Relaxed structures from a DFT study of interstitial H in amorphous In-Ga-Zn oxide (In:Ga:Zn = 1:2:1)

They can include metastable forms and reference structures, such as a clean host or a free molecule. Learned potentials proposed many of the starting structures, and made any amorphous part.

A periodic cell (Ga36HIn18O99Zn18, charge -1), relaxed in HSE06:
172
Lattice="12.8322 0 0 0 12.8322 0 0 0 12.8322" pbc="T T T"
O 6.772 8.004 0.149
O 11.855 9.104 0.318
Zn 2.38 2.244 0.361
O 9.458 7.039 0.451
O 8.784 10.137 0.483
O 10.621 12.46 0.563
O 4.657 0.134 0.713
O 5.88 10.339 0.69
O 7.773 12.519 0.683
O 12.379 6.34 0.806
O 4.305 8.059 0.834
O 6.404 2.706 0.882
Ga 10.074 2.798 0.945
O 4.296 5.285 1.012
O 1.429 3.755 1.084
O 2.951 10.728 1.106
O 1.599 7.772 1.216
In 12.432 0.136 1.371
O 1.615 0.531 1.418
Ga 7.375 9.367 1.382
O 11.704 2.191 1.517
O 7.26 5.46 1.546
Ga 4.63 11.352 1.59
Ga 9.248 11.712 1.577
Zn 5.172 1.634 2.021
In 5.573 6.771 1.959
Ga 2.287 9.285 2.049
Ga 11.897 9.515 2.088
Ga 0.066 3.418 2.209
Ga 7.205 3.739 2.224
Zn 3.095 4.273 2.179
O 3.452 2.388 2.274
Zn 8.776 6.507 2.282
O 8.921 2.968 2.394
In 0.347 6.589 2.738
O 7.351 8.009 2.716
O 10.631 10.76 2.661
O 0.713 9.923 2.871
O 8.804 0.166 2.972
O 7.59 10.564 2.954
Zn 2.119 1.267 3.141
O 11.622 8.021 3.119
O 12.261 4.779 3.247
O 2.113 5.4 3.445
O 4.719 11.049 3.408
O 12.365 0.002 3.461
O 5.985 3.338 3.514
O 3.258 8.659 3.491
O 5.913 0.643 3.675
O 0.665 2.503 3.838
O 4.962 6.181 3.839
Ga 7.314 12.231 3.755
Ga 9.274 1.694 3.881
O 9.739 6.11 3.857
H 7.653 5.123 4.182
Ga 7.574 9.14 4.202
Ga 11.272 11.537 4.236
Zn 3.143 6.823 4.356
Ga 10.459 7.664 4.48
O 10.713 2.622 4.568
Zn 10.738 4.612 4.585
Ga 4.37 9.536 4.638
Ga 12.099 1.392 4.684
O 2.431 0.366 4.784
Ga 6.21 5.212 4.804
Zn 0.58 9.291 4.803
O 0.908 7.344 4.947
In 4.348 12.544 4.87
Ga 6.174 2.194 4.999
In 1.214 4.257 4.973
O 9.145 8.855 5.01
O 10.355 0.078 5.075
O 8.005 1.918 5.205
O 6.106 9.139 5.294
O 11.825 10.33 5.459
O 7.501 11.754 5.5
O 5.851 3.773 6.021
O 12.416 4.978 6.024
O 3.832 8.008 5.995
O 4.11 10.794 5.987
O 5.058 1.123 6.205
O 6.596 6.463 6.202
O 11.143 7.544 6.166
O 2.68 5.396 6.329
O 12.729 0.944 6.354
Ga 1.742 0.968 6.409
O 2.065 2.803 6.395
O 9.486 4.475 6.544
Ga 12.764 6.777 6.532
O 1.337 9.839 6.612
In 9.223 12.232 6.625
Zn 8.967 2.671 6.728
Ga 5.525 7.766 6.826
Zn 9.744 8.813 6.934
Zn 6.738 10.594 6.882
Zn 8.193 5.827 7.091
Ga 2.787 7.059 7.223
Ga 2.772 10.725 7.232
Ga 2.813 4.012 7.518
Zn 11.152 4.52 7.509
O 2.466 12.523 7.534
O 8.678 10.447 7.617
In 12.477 10.418 7.6
O 9.291 1.115 7.825
Ga 5.949 3.644 7.834
Ga 5.214 0.65 8.016
O 1.14 7.13 7.956
O 10.988 11.854 7.976
O 8.745 7.449 8.079
O 6.256 8.982 8.09
O 4.338 6.926 8.244
O 6.025 11.859 8.219
In 11.675 0.912 8.342
O 6.524 1.953 8.349
O 11.628 2.986 8.522
O 4.274 3.703 8.525
O 7.13 4.835 8.484
O 11.106 9.128 8.526
O 11.693 6.039 8.554
O 3.346 9.968 8.818
O 0.88 1.38 9.003
O 1.797 4.305 9.114
Zn 5.198 10.443 9.236
Ga 7.551 8.283 9.273
Ga 0.445 3.056 9.442
In 9.821 10.629 9.39
O 4.084 0.745 9.464
In 10.362 7.308 9.519
O 0.589 11.247 9.457
In 8.004 1.16 9.569
In 2.15 12.739 9.717
O 8.881 3.01 9.89
In 0.411 5.949 9.919
Ga 4.769 6.965 10.001
Ga 7.936 4.554 10.074
Zn 3.521 3.982 10.315
O 6.544 7.212 10.341
O 8.967 8.897 10.398
O 11.235 1.042 10.482
Ga 2.605 9.633 10.516
O 8.802 12.237 10.524
O 9.149 5.867 10.559
O 12.559 4.013 10.818
In 10.688 3.072 10.874
O 6.095 10.105 10.907
O 3.945 8.388 11.03
O 4.125 5.653 11.055
Ga 12.77 10.715 11.149
O 10.938 10.881 11.141
O 6.597 0.732 11.194
O 11.612 7.052 11.231
O 0.964 9.167 11.231
O 2.966 11.296 11.201
In 4.542 0.979 11.498
O 1.452 6.612 11.521
O 6.939 4.626 11.601
Ga 10.314 12.785 11.62
O 2.413 0.852 11.75
O 3.99 2.956 11.872
In 7.18 11.522 11.871
In 7.783 6.449 12.122
Ga 5.3 8.971 12.279
Zn 10.091 9.155 12.283
O 9.457 1.781 12.354
Ga 0.258 7.749 12.505
Zn 5.363 4.135 12.585
O 0.397 11.754 12.584
O 10.352 4.256 12.68
Ga 10.892 6.01 12.677
In 3.115 6.634 12.685
Zn 7.573 1.483 12.828
Ga 2.197 12.112 12.826

A periodic cell (Ga36HIn18O99Zn18, charge -1), relaxed in r2SCAN:
172
Lattice="12.8322 0 0 0 12.8322 0 0 0 12.8322" pbc="T T T"
Zn 7.545 1.515 0.035
Ga 2.226 12.165 0.022
Zn 2.122 2.33 0.075
O 6.714 8.005 0.155
O 9.484 7.113 0.337
O 11.851 9.108 0.292
O 8.751 10.175 0.406
O 10.601 12.463 0.596
O 4.54 0.178 0.716
O 5.863 10.379 0.716
O 7.72 12.555 0.735
O 12.381 6.317 0.762
O 6.328 2.73 0.939
Ga 10.102 2.786 0.909
O 4.26 8.13 0.929
O 4.328 5.291 1.091
O 1.535 3.712 1.181
O 1.589 7.769 1.233
O 2.939 10.781 1.172
In 12.45 0.127 1.392
O 1.658 0.667 1.397
O 11.755 2.198 1.446
Ga 7.377 9.397 1.355
O 7.328 5.531 1.516
Ga 4.626 11.391 1.629
Ga 9.208 11.722 1.617
Zn 5.047 1.633 1.978
In 5.611 6.827 1.975
Ga 7.259 3.8 2.134
Zn 8.889 6.609 2.148
Ga 2.305 9.288 2.058
Ga 11.877 9.506 2.07
Ga 0.082 3.397 2.24
O 8.936 2.979 2.347
Zn 3.187 4.23 2.28
In 0.341 6.577 2.721
O 7.438 8.042 2.679
O 10.605 10.735 2.666
O 3.671 2.502 2.936
O 0.69 9.898 2.859
O 7.659 10.624 2.897
O 8.795 0.194 3.013
O 11.543 7.963 3.026
Zn 2.158 1.314 3.166
O 12.22 4.776 3.201
O 4.842 11.125 3.436
O 2.118 5.424 3.451
O 12.373 12.789 3.47
O 3.213 8.754 3.572
O 5.937 0.806 3.661
O 6.372 3.733 3.717
Ga 7.256 12.27 3.742
O 9.695 6.051 3.79
Ga 9.232 1.743 3.875
O 0.653 2.487 3.858
O 4.919 6.298 3.865
Ga 7.621 9.194 4.166
Ga 11.26 11.489 4.251
Zn 3.063 6.899 4.41
Ga 10.444 7.642 4.437
O 10.725 2.593 4.51
Zn 10.793 4.577 4.611
H 8.402 5.903 4.584
Ga 12.079 1.341 4.698
Ga 4.419 9.515 4.721
O 2.376 0.315 4.798
Zn 0.643 9.315 4.795
Ga 5.989 5.235 4.895
O 0.861 7.351 4.921
In 4.34 12.607 4.863
Ga 6.176 2.267 5.003
In 1.288 4.226 4.992
O 9.204 8.906 4.96
O 10.382 0.036 5.117
O 7.62 6.044 5.204
O 6.166 9.128 5.238
O 8.002 1.946 5.251
O 11.849 10.27 5.458
O 7.436 11.747 5.48
O 12.436 4.933 6.002
O 4.201 10.835 6.023
O 5.666 3.8 6.076
O 11.057 7.426 6.138
O 3.792 8.049 6.059
O 5.077 1.148 6.215
Ga 1.744 0.974 6.433
O 12.726 0.968 6.378
O 2.124 2.805 6.432
O 2.65 5.439 6.353
O 9.581 4.4 6.493
Ga 12.72 6.749 6.499
O 1.381 9.812 6.612
In 9.165 12.198 6.619
Zn 8.998 2.639 6.787
Zn 6.661 10.499 6.833
Ga 5.517 7.405 6.898
Zn 9.731 8.802 6.898
Zn 8.263 5.801 7.024
Ga 2.822 10.706 7.222
Ga 2.702 7.139 7.259
Ga 2.856 4.058 7.54
Zn 11.2 4.445 7.504
O 2.463 12.498 7.528
O 8.64 10.395 7.595
In 12.499 10.386 7.606
O 9.301 1.074 7.848
Ga 5.931 3.646 7.881
O 1.03 7.17 7.95
Ga 5.245 0.626 8.006
O 8.716 7.419 8.024
O 10.981 11.808 7.973
O 6.172 8.945 8.104
O 6.104 11.859 8.23
In 11.674 0.87 8.354
O 6.53 1.963 8.356
O 7.184 4.842 8.399
O 4.123 6.865 8.398
O 11.093 9.088 8.486
O 11.623 2.959 8.6
O 4.278 3.733 8.613
O 11.659 5.964 8.56
O 3.349 10.02 8.861
O 0.906 1.37 8.964
O 1.796 4.326 9.127
Ga 7.508 8.264 9.21
Zn 5.238 10.428 9.221
O 4.093 0.735 9.444
In 9.801 10.601 9.379
Ga 0.479 3.031 9.471
In 10.341 7.287 9.477
O 0.577 11.23 9.493
In 7.992 1.138 9.586
In 2.158 12.699 9.685
O 8.889 3.002 9.838
In 0.409 5.955 9.907
Ga 7.943 4.545 10.037
Ga 4.725 6.979 10.081
O 6.531 7.172 10.317
Zn 3.464 4.053 10.358
O 8.934 8.86 10.366
O 11.256 1.001 10.508
O 9.154 5.85 10.547
O 8.79 12.218 10.54
Ga 2.614 9.663 10.55
In 10.702 3.056 10.835
O 12.62 3.965 10.885
O 6.053 10.119 10.94
O 3.907 8.389 11.109
O 6.581 0.768 11.232
O 4.186 5.641 11.194
O 11.639 7.052 11.18
Ga 12.756 10.711 11.201
O 10.923 10.859 11.152
O 0.978 9.177 11.27
O 2.995 11.325 11.259
In 4.514 1.012 11.471
O 1.479 6.599 11.522
O 6.95 4.577 11.585
Ga 10.304 12.762 11.643
O 2.336 0.879 11.671
O 3.912 2.98 11.916
In 7.182 11.528 11.893
In 7.748 6.468 12.068
O 9.425 1.773 12.337
Ga 5.245 9.021 12.325
Zn 10.068 9.127 12.269
Zn 5.317 4.208 12.543
Ga 0.261 7.747 12.485
O 10.324 4.26 12.644
Ga 10.901 6 12.605
O 0.419 11.754 12.638
In 3.096 6.644 12.78

A periodic cell (Ga36HIn18O99Zn18, charge -1), relaxed in HSE06:
172
Lattice="12.8322 0 0 0 12.8322 0 0 0 12.8322" pbc="T T T"
Zn 7.551 1.512 0.031
Ga 2.213 12.16 0.017
Zn 2.14 2.317 0.093
O 6.742 8.026 0.138
O 9.476 7.093 0.348
O 11.851 9.11 0.304
O 8.759 10.175 0.423
O 10.606 12.465 0.59
O 4.551 0.17 0.711
O 5.856 10.374 0.724
O 7.734 12.547 0.718
O 12.387 6.335 0.768
O 6.339 2.727 0.944
Ga 10.108 2.799 0.91
O 4.291 8.097 0.898
O 4.307 5.295 1.08
O 1.522 3.701 1.182
O 1.597 7.78 1.235
O 2.93 10.775 1.165
In 12.444 0.137 1.39
O 1.644 0.656 1.395
Ga 7.37 9.408 1.355
O 11.75 2.201 1.457
O 7.299 5.528 1.542
Ga 4.615 11.385 1.625
Ga 9.215 11.724 1.608
Zn 5.063 1.619 1.98
In 5.598 6.814 1.975
Ga 7.25 3.796 2.145
Ga 2.284 9.302 2.072
Ga 11.873 9.503 2.08
Ga 0.08 3.398 2.247
Zn 8.853 6.61 2.156
O 8.934 2.987 2.34
Zn 3.172 4.232 2.274
In 0.339 6.575 2.721
O 7.411 8.053 2.672
O 10.612 10.743 2.666
O 3.664 2.493 2.893
O 0.682 9.907 2.868
O 7.654 10.63 2.904
O 8.805 0.198 3.004
O 11.552 7.966 3.04
Zn 2.15 1.322 3.162
O 12.209 4.784 3.181
O 4.805 11.134 3.432
O 2.104 5.413 3.462
O 3.24 8.745 3.544
O 12.366 12.8 3.464
O 5.946 0.789 3.673
O 6.367 3.709 3.726
O 9.693 6.056 3.786
Ga 7.282 12.275 3.757
Ga 9.231 1.754 3.856
O 0.648 2.5 3.868
O 4.924 6.265 3.854
Ga 7.613 9.195 4.16
Ga 11.262 11.497 4.247
Zn 3.077 6.896 4.395
Ga 10.438 7.636 4.436
O 10.722 2.589 4.502
Zn 10.798 4.579 4.604
H 8.402 5.884 4.586
Ga 12.073 1.34 4.702
Ga 4.409 9.518 4.72
O 2.393 0.334 4.797
Zn 0.624 9.329 4.807
Ga 5.991 5.215 4.901
O 0.872 7.368 4.889
In 4.341 12.599 4.867
Ga 6.186 2.248 5.012
In 1.299 4.218 5.003
O 9.187 8.881 4.957
O 10.388 0.035 5.121
O 8.013 1.945 5.237
O 7.626 6.008 5.203
O 6.16 9.163 5.227
O 11.836 10.288 5.466
O 7.471 11.755 5.488
O 12.455 4.948 5.988
O 3.78 8.038 6.045
O 4.152 10.835 6.006
O 5.686 3.778 6.083
O 11.082 7.435 6.126
O 5.088 1.127 6.217
Ga 1.743 0.971 6.422
O 12.728 0.973 6.379
O 2.114 2.802 6.444
O 2.651 5.424 6.36
O 9.605 4.396 6.504
Ga 12.75 6.764 6.452
O 1.354 9.839 6.624
In 9.185 12.206 6.626
Zn 9.023 2.631 6.762
Zn 6.685 10.495 6.833
Ga 5.515 7.375 6.891
Zn 9.738 8.796 6.895
Zn 8.26 5.782 7.03
Ga 2.804 10.716 7.231
Ga 2.705 7.126 7.253
Zn 11.229 4.468 7.505
O 2.452 12.508 7.533
Ga 2.845 4.052 7.552
O 8.666 10.409 7.593
In 12.486 10.394 7.618
O 9.291 1.074 7.85
Ga 5.931 3.629 7.886
O 1.027 7.156 7.918
Ga 5.246 0.608 8.012
O 8.735 7.406 8.022
O 10.988 11.821 7.99
O 6.19 8.938 8.101
O 6.079 11.835 8.211
In 11.683 0.872 8.365
O 6.518 1.946 8.378
O 7.192 4.81 8.41
O 4.114 6.881 8.402
O 11.091 9.096 8.49
O 11.63 2.953 8.584
O 4.276 3.732 8.606
O 11.658 5.952 8.614
O 3.336 10.023 8.861
O 0.891 1.358 8.998
O 1.79 4.317 9.136
Ga 7.521 8.247 9.194
Zn 5.239 10.4 9.213
In 9.801 10.601 9.378
O 4.096 0.711 9.452
Ga 0.471 3.028 9.464
In 10.348 7.292 9.483
O 0.579 11.231 9.491
In 8.001 1.151 9.589
In 2.158 12.7 9.689
O 8.886 3.004 9.879
In 0.396 5.936 9.938
Ga 7.944 4.551 10.053
Ga 4.721 6.992 10.079
O 6.525 7.188 10.311
O 8.938 8.863 10.348
Zn 3.479 4.059 10.356
O 11.238 1.011 10.506
O 9.137 5.872 10.542
Ga 2.607 9.664 10.548
O 8.788 12.226 10.538
In 10.704 3.052 10.844
O 12.612 3.952 10.877
O 6.041 10.15 10.954
O 3.915 8.407 11.101
O 10.925 10.865 11.142
O 6.581 0.769 11.228
O 4.173 5.657 11.186
O 11.631 7.056 11.196
Ga 12.76 10.722 11.194
O 0.97 9.183 11.267
O 2.965 11.322 11.254
In 4.517 1.008 11.47
O 1.474 6.609 11.524
O 6.947 4.614 11.594
Ga 10.301 12.763 11.64
O 2.354 0.872 11.678
O 3.929 2.972 11.903
In 7.177 11.543 11.885
In 7.751 6.496 12.052
Ga 5.262 9.02 12.318
Zn 10.075 9.143 12.275
O 9.434 1.781 12.351
Ga 0.261 7.759 12.49
Zn 5.318 4.208 12.55
O 10.35 4.262 12.641
Ga 10.905 6.008 12.622
O 0.407 11.767 12.632
In 3.097 6.652 12.77
